Relaxed surfaces of Ga3B19N16 (P-3m1)

Miller indices refer to the conventional cell with roughly a = 5.0 Å, c = 35.1 Å. A slab's termination, or an adsorbate's site, needn't be the most stable one. Unless it was free, the lattice is the bulk crystal's, which may come from another functional.

A (0001) slab (38 B, 6 Ga and 32 N atoms), relaxed in r2SCAN:
76
Lattice="5.0155 0 0 -2.5077 4.3435 0 0 0 45.9434" pbc="T T F"
B 1.254 0.724 6.972
B 3.762 0.724 6.972
N 0 1.448 6.971
N 2.508 1.448 6.971
B 0 2.896 6.972
B 2.508 2.896 6.972
N -1.254 3.62 6.971
N 1.254 3.62 6.971
N 1.254 0.724 10.412
N 3.762 0.724 10.412
B 0 1.448 10.412
B 2.508 1.448 10.412
N 0 2.896 10.412
N 2.508 2.896 10.412
B -1.254 3.62 10.412
B 1.254 3.62 10.412
B 1.254 0.724 13.852
B 3.762 0.724 13.852
N 0 1.448 13.852
N 2.508 1.448 13.852
B 0 2.896 13.852
B 2.508 2.896 13.852
N -1.254 3.62 13.852
N 1.254 3.62 13.852
N 1.254 0.724 17.295
N 3.762 0.724 17.295
B 0 1.448 17.295
B 2.508 1.448 17.296
N 0 2.896 17.294
N 2.508 2.896 17.295
B -1.254 3.62 17.295
B 1.254 3.62 17.295
Ga 0 0 21.057
Ga 2.508 1.448 21.058
Ga 0 2.896 21.058
B 1.672 0 22.972
B 3.344 0 22.972
B -0.836 1.448 22.972
B 0.836 1.448 22.972
B -1.672 2.896 22.972
B 1.672 2.896 22.972
Ga 0 0 24.886
Ga 2.508 1.448 24.886
Ga 0 2.896 24.885
B 1.254 0.724 28.648
B 3.762 0.724 28.648
N 0 1.448 28.648
N 2.508 1.448 28.649
B 0 2.896 28.647
B 2.508 2.896 28.648
N -1.254 3.62 28.648
N 1.254 3.62 28.648
N 1.254 0.724 32.091
N 3.762 0.724 32.091
B 0 1.448 32.091
B 2.508 1.448 32.091
N 0 2.896 32.091
N 2.508 2.896 32.091
B -1.254 3.62 32.091
B 1.254 3.62 32.091
B 1.254 0.724 35.532
B 3.762 0.724 35.532
N 0 1.448 35.532
N 2.508 1.448 35.532
B 0 2.896 35.532
B 2.508 2.896 35.532
N -1.254 3.62 35.532
N 1.254 3.62 35.532
N 1.254 0.724 38.973
N 3.762 0.724 38.973
B 0 1.448 38.971
B 2.508 1.448 38.971
N 0 2.896 38.973
N 2.508 2.896 38.973
B -1.254 3.62 38.971
B 1.254 3.62 38.971
